Relaxed structures: P63/mmc La(0001) on P42/mnm GeO2(110)

6 cells of La(0001) on 4 of GeO2(110), with [1-100] along [1-10]; the film is strained by +2.2% and −4.2% in the plane and +1.2% along its normal. The learned potential PET-MAD placed the film on the substrate, for up to three pairs of terminations. DFT then relaxed up to 6 Å on each side of the interface, with the rest of the substrate held and the rest of the film rigid, and the same atoms of each slab alone.

The interface (Ge48La24O96), relaxed in r2SCAN+rVV10:
168
Lattice="0 6.2219 0 -11.5011 0 0 0 0 43.2" pbc="T T F"
O -8.629 0.003 7.412
O -5.753 0.003 7.412
O -2.878 0.003 7.412
O -0.003 0.003 7.412
O -10.064 1.957 8.51
O -7.189 1.957 8.51
O -4.314 1.957 8.51
O -1.438 1.957 8.51
O -10.065 4.259 8.501
O -7.19 4.259 8.501
O -4.315 4.259 8.501
O -1.44 4.259 8.501
Ge -10.066 6.22 8.486
Ge -7.191 6.22 8.486
Ge -4.315 6.22 8.486
Ge -1.44 6.22 8.486
Ge -8.627 3.109 8.796
Ge -5.752 3.109 8.796
Ge -2.877 3.109 8.796
Ge -0.002 3.109 8.796
O -8.625 6.217 9.852
O -5.75 6.217 9.852
O -2.875 6.217 9.852
O 0 6.217 9.852
O -8.626 3.111 10.593
O -5.751 3.111 10.593
O -2.876 3.111 10.593
O -0.001 3.111 10.593
Ge -8.626 6.221 11.724
Ge -5.751 6.221 11.724
Ge -2.876 6.221 11.724
Ge 0 6.221 11.724
O -10.064 1.223 11.777
O -7.189 1.223 11.777
O -4.313 1.223 11.777
O -1.438 1.223 11.777
Ge -10.064 3.11 11.833
Ge -7.188 3.11 11.833
Ge -4.313 3.11 11.833
Ge -1.438 3.11 11.833
O -10.063 4.997 11.782
O -7.188 4.997 11.782
O -4.313 4.997 11.782
O -1.438 4.997 11.782
O -8.626 3.111 12.989
O -5.751 3.111 12.989
O -2.875 3.111 12.989
O 0 3.111 12.989
O -8.626 0 13.68
O -5.751 0 13.68
O -2.875 0 13.68
O 0 0 13.68
Ge -10.063 0 14.89
Ge -7.188 0 14.89
Ge -4.313 0 14.89
Ge -1.438 0 14.89
O -10.063 1.901 14.89
O -7.188 1.901 14.89
O -4.313 1.901 14.89
O -1.438 1.901 14.89
Ge -8.626 3.111 14.89
Ge -5.751 3.111 14.89
Ge -2.875 3.111 14.89
Ge 0 3.111 14.89
O -10.063 4.321 14.89
O -7.188 4.321 14.89
O -4.313 4.321 14.89
O -1.438 4.321 14.89
O -8.626 0 16.1
O -5.751 0 16.1
O -2.875 0 16.1
O 0 0 16.1
O -8.626 3.111 16.791
O -5.751 3.111 16.791
O -2.875 3.111 16.791
O 0 3.111 16.791
Ge -8.626 0 18.001
Ge -5.751 0 18.001
Ge -2.875 0 18.001
Ge 0 0 18.001
O -10.063 1.21 18.001
O -7.188 1.21 18.001
O -4.313 1.21 18.001
O -1.438 1.21 18.001
Ge -10.063 3.111 18.001
Ge -7.188 3.111 18.001
Ge -4.313 3.111 18.001
Ge -1.438 3.111 18.001
O -10.063 5.012 18.001
O -7.188 5.012 18.001
O -4.313 5.012 18.001
O -1.438 5.012 18.001
O -8.626 3.111 19.211
O -5.751 3.111 19.211
O -2.875 3.111 19.211
O 0 3.111 19.211
O -8.626 0 19.902
O -5.751 0 19.902
O -2.875 0 19.902
O 0 0 19.902
Ge -10.06 -0.001 21.135
Ge -1.438 0.006 21.134
O -10.06 1.902 21.099
O -7.187 1.893 21.112
O -4.316 1.899 21.105
O -1.436 1.908 21.098
Ge -11.498 3.115 21.067
Ge -8.624 3.108 21.072
Ge -5.75 3.107 21.072
Ge -2.878 3.113 21.068
O -10.062 4.32 21.09
O -7.187 4.312 21.086
O -4.312 4.318 21.081
O -1.436 4.325 21.099
Ge -7.186 6.212 21.148
Ge -4.318 6.219 21.138
O -11.498 0.029 22.361
O -2.879 0.022 22.361
O -8.633 6.199 22.369
O -5.745 6.204 22.369
O -11.49 3.117 22.944
O -2.883 3.114 22.942
O -8.627 3.124 22.953
O -5.745 3.115 22.954
Ge -7.184 3.044 24.103
Ge -10.059 3.115 24.103
Ge -4.316 3.099 24.108
Ge -1.438 3.191 24.076
O -7.183 1.242 24.155
O -10.02 1.29 24.228
O -4.351 1.279 24.213
O -1.438 1.337 24.185
O -7.186 4.896 24.221
O -1.424 4.992 24.179
Ge -2.872 0.051 24.323
Ge -0.001 0.067 24.323
O -10.113 4.94 24.271
O -4.271 4.933 24.262
Ge -8.618 6.189 24.351
Ge -5.749 6.191 24.373
O -2.863 3.074 25.435
O -8.633 3.142 25.46
O -5.74 3.141 25.476
O -0.006 3.053 25.456
La -1.495 1.521 26.796
La -7.229 4.737 26.821
La -3.625 4.778 26.918
La -9.346 1.438 27.004
La -10.87 4.779 26.955
La -5.187 1.434 27.112
La -11.107 2.427 30.11
La -7.276 2.4 30.053
La -3.422 2.431 30.088
La -9.164 5.49 30.125
La -5.368 5.491 30.1
La -1.505 5.55 30.113
La -9.188 1.447 33.068
La -5.354 1.447 33.068
La -1.52 1.447 33.068
La -11.105 4.558 33.068
La -7.271 4.558 33.068
La -3.437 4.558 33.068
La -11.105 0.395 35.853
La -7.271 0.395 35.853
La -3.437 0.395 35.853
La -9.188 3.506 35.853
La -5.354 3.506 35.853
La -1.52 3.506 35.853

The strained slab of P63/mmc La(0001) alone (La24), relaxed in r2SCAN+rVV10:
24
Lattice="0 6.2219 0 -11.5011 0 0 0 0 22.4" pbc="T T F"
La -9.288 0.793 6.898
La -5.427 0.81 6.907
La -1.612 0.832 6.894
La -11.179 3.911 6.874
La -7.364 3.9 6.893
La -3.517 3.89 6.884
La -11.205 1.815 9.729
La -7.362 1.811 9.735
La -9.261 4.917 9.735
La -5.433 4.919 9.704
La -1.604 4.929 9.708
La -3.508 1.822 9.764
La -9.222 0.973 12.798
La -5.388 0.973 12.798
La -1.555 0.973 12.798
La -11.139 4.084 12.798
La -7.305 4.084 12.798
La -3.472 4.084 12.798
La -9.222 3.032 15.583
La -5.388 3.032 15.583
La -1.555 3.032 15.583
La -11.139 6.143 15.583
La -7.305 6.143 15.583
La -3.472 6.143 15.583
